Relaxed structures: ZnSe0.4375Te0.5625/CdSe on CdSe(001)

Each layer is strained to the substrate's lattice, and an alloy is one quasirandom cell.

A superlattice of the two layers (Cd24Se33Te15Zn24), relaxed in r2SCAN:
96
Lattice="8.6479 0 0 0 8.6479 0 0 0 35.225" pbc="T T T"
Zn 0.001 4.343 0.574
Zn 4.33 4.297 0.619
Zn 0.081 0.013 0.663
Zn 4.246 0.025 0.692
Se 2.148 0.021 2.042
Te 6.504 0.018 2.096
Te 2.146 4.312 2.057
Te 6.508 4.311 2.097
Zn 2.158 6.593 3.404
Zn 2.077 2.062 3.468
Zn 6.593 2.158 3.627
Zn 6.489 6.492 3.568
Se 0.066 2.139 4.936
Te 4.275 2.142 4.952
Te 0.058 6.498 4.972
Te 4.264 6.503 4.977
Zn 0.121 4.206 6.332
Zn 0.095 0.106 6.366
Zn 4.188 4.306 6.436
Zn 4.203 0.013 6.478
Se 2.115 0.028 7.802
Te 6.511 0.026 7.78
Se 2.12 4.288 7.795
Te 6.514 4.291 7.762
Zn 2.15 2.16 9.122
Zn 2.054 6.481 9.052
Zn 6.601 6.486 9.21
Zn 6.489 2.156 9.285
Se 0.051 2.147 10.48
Se 4.265 2.134 10.475
Se 0.055 6.496 10.505
Te 4.274 6.484 10.495
Zn 0.034 4.304 11.741
Zn 0.099 0.019 11.802
Zn 4.288 4.191 11.839
Zn 4.207 0.097 11.896
Te 6.51 0.036 13.221
Te 6.516 4.278 13.234
Se 2.121 0.037 13.26
Te 2.127 4.286 13.302
Zn 2.158 6.598 14.611
Zn 2.047 2.051 14.731
Zn 6.483 6.488 14.657
Zn 6.603 2.149 14.792
Se 0.015 2.13 16.149
Te 4.312 2.132 16.126
Te 0.009 6.508 16.126
Te 4.309 6.511 16.123
Cd 8.641 0.073 17.824
Cd 0.022 4.241 17.763
Cd 4.332 0.005 17.915
Cd 4.3 4.315 17.854
Se 6.51 4.306 19.32
Se 2.137 0.015 19.381
Se 6.513 0.014 19.393
Se 2.135 4.308 19.364
Cd 2.16 2.167 20.915
Cd 6.489 2.184 20.904
Cd 2.141 6.481 20.876
Cd 6.509 6.461 20.864
Se 4.327 2.168 22.419
Se 8.646 2.167 22.43
Se 4.328 6.482 22.373
Se 8.646 6.482 22.418
Cd 0.002 4.328 23.947
Cd 4.324 4.34 23.928
Cd 0.001 8.645 23.939
Cd 4.327 8.635 23.918
Se 2.17 0.002 25.453
Se 6.482 0.002 25.452
Se 2.169 4.329 25.457
Se 6.482 4.329 25.454
Cd 2.165 2.167 26.978
Cd 6.49 2.166 26.973
Cd 2.167 6.489 26.98
Cd 6.489 6.491 26.975
Se 0.001 2.173 28.503
Se 4.33 2.172 28.497
Se 0.001 6.483 28.496
Se 4.33 6.483 28.497
Cd 0.001 0 30.012
Cd 4.326 0.004 30.006
Cd 4.343 4.328 30.03
Cd 8.634 4.333 30.036
Se 2.168 4.338 31.535
Se 2.167 8.643 31.526
Se 6.484 8.643 31.529
Se 6.485 4.338 31.585
Cd 2.161 2.165 33.032
Cd 6.49 2.14 33.067
Cd 2.189 6.493 33.066
Cd 6.467 6.519 33.101
Se 4.311 2.14 34.585
Se 0.016 2.151 34.582
Se 0.018 6.525 34.582
Se 4.313 6.508 34.644
